Relaxed structures: Pnma BaI2(100) on Fd-3m Si(100)

1 cell of BaI2(100) on 4 of Si(100), with [010] along [001]; the film is strained by +2.8% and +1.6% in the plane and −2.0% along its normal. The learned potential PET-MAD placed the film on the substrate, for up to three pairs of terminations. DFT then relaxed up to 6 Å on each side of the interface, with the rest of the substrate held and the rest of the film rigid, and the same atoms of each slab alone.

The interface (10 Ba, 8 H, 20 I and 68 Si atoms), relaxed in r2SCAN+rVV10:
106
Lattice="3.8403 3.8403 0 -7.6806 7.6806 0 0 0 60.48" pbc="T T F"
H -1.918 5.5 7.538
H 1.923 5.5 7.538
H -5.758 9.34 7.538
H -1.918 9.34 7.538
H -1.926 3.691 8.688
H 1.915 3.691 8.688
H -5.766 7.531 8.688
H -1.926 7.531 8.688
Si -1.92 2.223 8.912
Si 1.92 2.223 8.912
Si -5.761 6.063 8.912
Si -1.92 6.063 8.912
Si -0.001 1.896 10.203
Si -3.842 5.736 10.203
Si -0.001 5.736 10.203
Si -3.842 9.576 10.203
Si 0 3.818 11.56
Si -3.84 7.658 11.56
Si 0 7.658 11.56
Si -3.84 11.498 11.56
Si -1.921 3.842 12.916
Si 1.92 3.842 12.916
Si -5.761 7.683 12.916
Si -1.921 7.683 12.916
Si -1.92 1.92 14.271
Si 1.92 1.92 14.271
Si -5.76 5.76 14.271
Si -1.92 5.76 14.271
Si 0 1.92 15.628
Si -3.84 5.76 15.628
Si 0 5.76 15.628
Si -3.84 9.601 15.628
Si 0 0 16.986
Si -3.84 3.84 16.986
Si 0 3.84 16.986
Si -3.84 7.681 16.986
Si -1.92 3.84 18.344
Si 1.92 3.84 18.344
Si -5.76 7.681 18.344
Si -1.92 7.681 18.344
Si -1.92 1.92 19.702
Si 1.92 1.92 19.702
Si -5.76 5.76 19.702
Si -1.92 5.76 19.702
Si 0 1.92 21.059
Si -3.84 5.76 21.059
Si 0 5.76 21.059
Si -3.84 9.601 21.059
Si 0 0 22.417
Si -3.84 3.84 22.417
Si 0 3.84 22.417
Si -3.84 7.681 22.417
Si -1.92 3.84 23.775
Si 1.92 3.84 23.775
Si -5.76 7.681 23.775
Si -1.92 7.681 23.775
Si -1.92 1.92 25.133
Si 1.92 1.92 25.133
Si -5.76 5.76 25.133
Si -1.92 5.76 25.133
Si 0.01 1.917 26.416
Si -3.844 5.767 26.452
Si -0.011 5.776 26.544
Si -3.844 9.587 26.557
Si 0.032 0.085 27.831
Si 0.005 3.759 27.813
Si -3.866 3.93 27.879
Si -3.84 7.591 27.904
Si 1.933 3.945 29.146
Si -1.916 3.76 29.185
Si -5.786 7.594 29.28
Si -1.948 7.779 29.318
Si -1.078 5.736 30.197
Si -4.995 9.644 30.208
Si 1.324 5.759 30.568
Si -2.563 9.614 30.79
I 1.049 2.264 32.307
I -1.966 5.324 32.705
Ba -4.416 7.622 33.647
Ba 1.494 5.628 33.867
I -3.776 10.886 34.776
I -0.647 7.904 35.681
I -0.066 3.365 36.172
I -4.596 7.928 37.236
Ba -2.199 5.533 38.109
Ba 3.56 3.614 38.177
I 1.166 6.006 39.051
I -1.916 9.089 40.1
I 1.244 2.083 40.542
I -1.839 5.166 41.595
Ba 1.524 5.64 42.535
Ba -4.235 7.558 42.468
I -3.759 10.925 43.406
I -0.677 7.844 44.465
I 0 3.331 44.898
I -4.596 7.928 45.952
Ba -2.199 5.533 46.824
Ba 3.56 3.614 46.892
I 1.166 6.006 47.766
I -1.996 9.166 48.885
I 1.236 2.109 49.397
I -1.771 5.105 50.32
Ba 1.522 5.641 51.118
Ba -4.191 7.525 51.424
I -3.896 11.075 52.568
I -0.896 8.052 52.896

The strained slab of Pnma BaI2(100) alone (10 Ba and 20 I atoms), relaxed in r2SCAN+rVV10:
30
Lattice="3.8403 3.8403 0 -7.6806 7.6806 0 0 0 34.56" pbc="T T F"
I 0.988 2.317 6.9
I -2.028 5.335 7.285
Ba 1.517 5.634 8.351
Ba -4.312 7.608 8.637
I -3.75 10.887 9.456
I -0.741 7.883 10.412
I -0.102 3.404 10.915
I -4.661 7.959 12.008
Ba 3.496 3.644 12.948
Ba -2.264 5.563 12.88
I 1.101 6.036 13.822
I -1.98 9.119 14.871
I 1.179 2.113 15.313
I -1.903 5.196 16.366
Ba -4.299 7.588 17.239
Ba 1.46 5.67 17.307
I -3.823 10.955 18.177
I -0.742 7.874 19.236
I -0.065 3.361 19.669
I -4.661 7.959 20.723
Ba -2.264 5.563 21.596
Ba 3.496 3.644 21.664
I 1.101 6.036 22.537
I -2.061 9.196 23.656
I 1.172 2.139 24.169
I -1.836 5.135 25.091
Ba 1.457 5.671 25.889
Ba -4.256 7.555 26.195
I -3.961 11.105 27.339
I -0.96 8.082 27.667

The interface (10 Ba, 8 H, 20 I and 68 Si atoms), relaxed in r2SCAN+rVV10:
106
Lattice="3.8403 3.8403 0 -7.6806 7.6806 0 0 0 60.48" pbc="T T F"
H -1.918 5.5 7.232
H 1.923 5.5 7.232
H -5.758 9.34 7.232
H -1.918 9.34 7.232
H -1.926 3.691 8.382
H 1.915 3.691 8.382
H -5.766 7.531 8.382
H -1.926 7.531 8.382
Si -1.92 2.223 8.606
Si 1.92 2.223 8.606
Si -5.761 6.063 8.606
Si -1.92 6.063 8.606
Si -0.001 1.896 9.897
Si -3.842 5.736 9.897
Si -0.001 5.736 9.897
Si -3.842 9.576 9.897
Si 0 3.818 11.254
Si -3.84 7.658 11.254
Si 0 7.658 11.254
Si -3.84 11.498 11.254
Si -1.921 3.842 12.61
Si 1.92 3.842 12.61
Si -5.761 7.683 12.61
Si -1.921 7.683 12.61
Si -1.92 1.92 13.964
Si 1.92 1.92 13.964
Si -5.76 5.76 13.964
Si -1.92 5.76 13.964
Si 0 1.92 15.322
Si -3.84 5.76 15.322
Si 0 5.76 15.322
Si -3.84 9.601 15.322
Si 0 0 16.68
Si -3.84 3.84 16.68
Si 0 3.84 16.68
Si -3.84 7.681 16.68
Si -1.92 3.84 18.037
Si 1.92 3.84 18.037
Si -5.76 7.681 18.037
Si -1.92 7.681 18.037
Si -1.92 1.92 19.395
Si 1.92 1.92 19.395
Si -5.76 5.76 19.395
Si -1.92 5.76 19.395
Si 0 1.92 20.753
Si -3.84 5.76 20.753
Si 0 5.76 20.753
Si -3.84 9.601 20.753
Si 0 0 22.111
Si -3.84 3.84 22.111
Si 0 3.84 22.111
Si -3.84 7.681 22.111
Si -1.92 3.84 23.468
Si 1.92 3.84 23.468
Si -5.76 7.681 23.468
Si -1.92 7.681 23.468
Si -1.92 1.92 24.826
Si 1.92 1.92 24.826
Si -5.76 5.76 24.826
Si -1.92 5.76 24.826
Si -0.006 1.935 26.139
Si -3.845 5.742 26.115
Si 0.01 5.742 26.248
Si -3.841 9.617 26.241
Si -3.81 3.909 27.54
Si -3.878 7.585 27.504
Si -0.043 0.102 27.562
Si 0.037 3.759 27.593
Si -1.942 7.662 28.843
Si -1.914 3.759 28.95
Si -5.771 7.797 28.886
Si 1.931 3.837 29.027
Si -2.791 9.639 29.825
Si -1.04 5.744 29.947
Si 1.365 5.761 30.363
Si -5.163 9.588 30.364
I -5.316 5.657 32.053
I -1.744 5.711 32.585
Ba -4.337 8.52 33.599
Ba -2.453 2.56 33.748
I -0.023 0.315 34.447
I -4.557 4.77 35.688
I -0.078 4.107 36.086
I -4.675 8.738 37.108
Ba -0.358 0.583 38.048
Ba -2.278 6.342 37.98
I -2.753 2.975 38.922
I -5.834 6.058 39.971
I 1.165 2.893 40.413
I -1.917 5.975 41.466
Ba -4.313 8.367 42.339
Ba -2.394 2.609 42.407
I 0.003 0.213 43.277
I -4.596 4.813 44.336
I -0.079 4.141 44.769
I -4.675 8.738 45.823
Ba -2.278 6.342 46.695
Ba -0.358 0.583 46.764
I -2.753 2.975 47.637
I -5.826 6.048 48.537
I 1.127 2.937 49.082
I -2.002 6.065 50.316
Ba -4.42 8.482 50.722
Ba -2.122 2.359 51.177
I -7.327 7.555 52.258
I 0.019 4.06 53.188

The strained slab of Pnma BaI2(100) alone (10 Ba and 20 I atoms), relaxed in r2SCAN+rVV10:
30
Lattice="3.8403 3.8403 0 -7.6806 7.6806 0 0 0 35.84" pbc="T T F"
I -5.787 5.941 7.105
I -1.603 5.611 8.051
Ba -4.086 8.077 9.106
Ba -2.524 2.693 9.547
I -0.105 0.281 9.98
I -4.663 4.843 11.216
I -0.083 4.098 11.761
I -4.704 8.722 12.654
Ba -2.307 6.326 13.527
Ba -0.387 0.567 13.595
I -2.782 2.959 14.469
I -5.863 6.042 15.518
I 1.136 2.877 15.96
I -1.946 5.959 17.012
Ba -4.342 8.351 17.886
Ba -2.424 2.593 17.953
I -0.026 0.198 18.824
I -4.625 4.797 19.883
I -0.108 4.125 20.316
I -4.704 8.722 21.37
Ba -2.307 6.326 22.242
Ba -0.387 0.567 22.31
I -2.782 2.959 23.184
I -5.855 6.032 24.084
I 1.098 2.921 24.629
I -2.031 6.049 25.862
Ba -4.449 8.466 26.269
Ba -2.151 2.343 26.724
I -7.356 7.539 27.805
I -0.01 4.044 28.734
